Relaxed structures: P63/mmc Ti(10-10) on R-3c InBO3(10-14)

5 cells of Ti(10-10) on 2 of InBO3(10-14), with [0001] along [1-210]; the film is strained by +4.4% and +3.7% in the plane and −3.2% along its normal. The learned potential PET-MAD placed the film on the substrate, for up to three pairs of terminations. DFT then relaxed up to 6 Å on each side of the interface, with the rest of the substrate held and the rest of the film rigid, and the same atoms of each slab alone.

The interface (B28In28O84Ti50), relaxed in r2SCAN+rVV10:
190
Lattice="4.8395 0 0 0 15.195 0 0 0 44.8" pbc="T T F"
O 3.188 1.444 7.239
O 1.648 5.245 7.239
O 3.188 9.042 7.239
O 1.648 12.843 7.239
O 1.082 2.351 7.934
O 3.754 6.149 7.933
O 1.082 9.948 7.934
O 3.754 13.747 7.933
B 2.482 2.333 7.96
B 2.356 6.133 7.96
B 2.482 9.931 7.96
B 2.356 13.73 7.96
In 4.783 0.48 8.125
In 0.053 4.28 8.124
In 4.783 8.078 8.125
In 0.053 11.877 8.124
O 3.124 3.273 8.796
O 1.713 7.07 8.8
O 3.124 10.871 8.796
O 1.713 14.668 8.8
O 4.143 0.775 10.141
O 0.694 4.572 10.14
O 4.143 8.372 10.141
O 0.694 12.169 10.14
B 0.001 1.67 10.914
O 1.375 1.676 10.871
In 2.441 3.561 10.873
O 3.464 5.474 10.872
B 4.838 5.469 10.913
In 2.396 7.36 10.873
B 0.001 9.268 10.914
O 1.375 9.274 10.871
In 2.442 11.159 10.873
O 3.464 13.071 10.872
B 4.838 13.066 10.913
In 2.396 14.957 10.873
O 4.157 2.56 11.703
O 0.68 6.361 11.701
O 4.157 10.157 11.703
O 0.68 13.958 11.701
O 3.109 0.087 12.916
O 1.731 3.886 12.916
O 3.109 7.685 12.916
O 1.731 11.483 12.916
O 1.042 0.965 13.725
B 2.42 0.965 13.725
In 0 2.864 13.725
B 2.42 4.764 13.725
O 3.798 4.764 13.725
In 0 6.663 13.725
O 1.042 8.562 13.725
B 2.42 8.562 13.725
In 0 10.462 13.725
B 2.42 12.361 13.725
O 3.798 12.361 13.725
In 0 14.261 13.725
O 3.109 1.843 14.533
O 1.731 5.641 14.533
O 3.109 9.44 14.533
O 1.731 13.239 14.533
O 0.689 3.17 15.756
O 4.151 6.969 15.756
O 0.689 10.767 15.756
O 4.151 14.566 15.756
B 0 0.249 16.564
O 1.378 0.249 16.564
In 2.42 2.148 16.564
B 0 4.048 16.564
O 3.462 4.048 16.564
In 2.42 5.947 16.564
B 0 7.846 16.564
O 1.378 7.846 16.564
In 2.42 9.746 16.564
B 0 11.645 16.564
O 3.462 11.645 16.564
In 2.42 13.544 16.564
O 4.151 1.127 17.373
O 0.689 4.925 17.373
O 4.151 8.724 17.373
O 0.689 12.523 17.373
O 1.731 2.454 18.595
O 3.109 6.253 18.595
O 1.731 10.051 18.595
O 3.109 13.85 18.595
In 0 1.432 19.404
B 2.42 3.332 19.404
O 3.798 3.332 19.404
In 0 5.231 19.404
O 1.042 7.13 19.404
B 2.42 7.13 19.404
In 0 9.03 19.404
B 2.42 10.929 19.404
O 3.798 10.929 19.404
In 0 12.828 19.404
O 1.042 14.728 19.404
B 2.42 14.728 19.404
O 3.109 0.41 20.212
O 1.731 4.209 20.212
O 3.109 8.008 20.212
O 1.731 11.807 20.212
O 4.14 5.53 21.396
O 0.683 9.337 21.431
O 0.684 1.67 21.451
O 4.171 13.168 21.48
O 3.463 2.644 22.126
B 4.836 2.619 22.169
In 2.436 4.545 22.228
B 4.81 6.396 22.221
In 2.402 8.342 22.243
O 3.462 10.247 22.156
B 4.835 10.225 22.229
In 2.475 0.725 22.253
O 1.341 6.407 22.28
In 2.423 12.118 22.257
B 0.019 14.01 22.329
O 1.402 14.017 22.331
O 0.684 3.543 22.922
O 4.069 7.223 23.029
O 0.687 11.07 23.078
O 4.171 14.856 23.18
O 1.469 8.512 24.21
O 1.797 1.084 24.308
O 3.054 4.851 24.317
O 3.203 12.319 24.313
O 3.889 2.017 24.73
O 3.597 9.324 24.704
In 0.158 3.791 24.972
In 4.65 7.396 25.083
B 2.362 8.977 25.109
In 0.159 0.096 25.193
B 2.724 1.54 25.194
In 4.807 11.089 25.152
O 1.206 13.287 25.229
B 2.528 12.968 25.268
B 2.528 5.012 25.56
O 2.14 6.182 26.227
O 2.073 8.914 26.482
O 3.124 13.294 26.523
O 2.553 1.342 26.58
O 2.963 4.134 26.601
Ti 1.098 13.264 27.352
Ti 1.119 4.48 27.543
Ti 1.08 7.325 27.598
Ti 1.086 10.281 27.688
Ti 3.561 5.825 27.817
Ti 3.542 14.969 27.766
Ti 1.054 1.223 27.945
Ti 3.582 2.751 27.871
Ti 3.565 8.943 27.883
Ti 3.647 11.915 27.965
Ti 1.702 2.961 29.818
Ti 1.69 5.807 29.823
Ti 1.669 11.932 29.77
Ti 1.735 14.706 29.763
Ti 1.699 8.784 29.851
Ti 3.975 1.259 30.187
Ti 4.129 4.283 30.239
Ti 4.129 7.369 30.195
Ti 4.17 13.473 30.209
Ti 4.076 10.389 30.277
Ti 1.609 1.224 32.103
Ti 1.609 4.263 32.103
Ti 1.609 7.302 32.103
Ti 1.609 10.341 32.103
Ti 1.609 13.38 32.103
Ti 4.031 2.748 32.847
Ti 4.031 5.787 32.847
Ti 4.031 8.826 32.847
Ti 4.031 11.865 32.847
Ti 4.031 14.904 32.847
Ti 1.598 2.741 34.578
Ti 1.598 5.78 34.578
Ti 1.598 8.819 34.578
Ti 1.598 11.858 34.578
Ti 1.598 14.897 34.578
Ti 4.024 1.225 35.284
Ti 4.024 4.264 35.284
Ti 4.024 7.303 35.284
Ti 4.024 10.342 35.284
Ti 4.024 13.381 35.284
Ti 1.601 1.212 36.887
Ti 1.601 4.251 36.887
Ti 1.601 7.29 36.887
Ti 1.601 10.329 36.887
Ti 1.601 13.368 36.887
Ti 4.017 2.737 37.57
Ti 4.017 5.776 37.57
Ti 4.017 8.815 37.57
Ti 4.017 11.854 37.57
Ti 4.017 14.893 37.57

The strained slab of P63/mmc Ti(10-10) alone (Ti50), relaxed in r2SCAN+rVV10:
50
Lattice="4.8395 0 0 0 15.195 0 0 0 24" pbc="T T F"
Ti 1.587 1.244 6.822
Ti 1.586 4.301 6.821
Ti 1.584 7.33 6.823
Ti 1.585 10.366 6.821
Ti 1.585 13.419 6.822
Ti 4.02 2.775 7.532
Ti 4.02 5.815 7.53
Ti 4.019 8.852 7.531
Ti 4.02 11.893 7.532
Ti 4.019 14.93 7.529
Ti 1.603 2.772 9.144
Ti 1.603 5.811 9.148
Ti 1.602 8.849 9.147
Ti 1.603 11.889 9.145
Ti 1.602 14.927 9.149
Ti 4.025 1.256 9.887
Ti 4.027 4.293 9.887
Ti 4.027 7.333 9.887
Ti 4.026 10.372 9.887
Ti 4.027 13.41 9.888
Ti 1.609 1.249 11.624
Ti 1.609 4.288 11.624
Ti 1.609 7.327 11.624
Ti 1.609 10.366 11.624
Ti 1.609 13.405 11.624
Ti 4.031 2.773 12.368
Ti 4.031 5.812 12.368
Ti 4.031 8.851 12.368
Ti 4.031 11.89 12.368
Ti 4.031 14.929 12.368
Ti 1.598 2.766 14.1
Ti 1.598 5.805 14.1
Ti 1.598 8.844 14.1
Ti 1.598 11.883 14.1
Ti 1.598 14.922 14.1
Ti 4.024 1.25 14.806
Ti 4.024 4.289 14.806
Ti 4.024 7.328 14.806
Ti 4.024 10.367 14.806
Ti 4.024 13.406 14.806
Ti 1.601 1.237 16.408
Ti 1.601 4.276 16.408
Ti 1.601 7.315 16.408
Ti 1.601 10.354 16.408
Ti 1.601 13.393 16.408
Ti 4.017 2.762 17.092
Ti 4.017 5.801 17.092
Ti 4.017 8.84 17.092
Ti 4.017 11.879 17.092
Ti 4.017 14.918 17.092
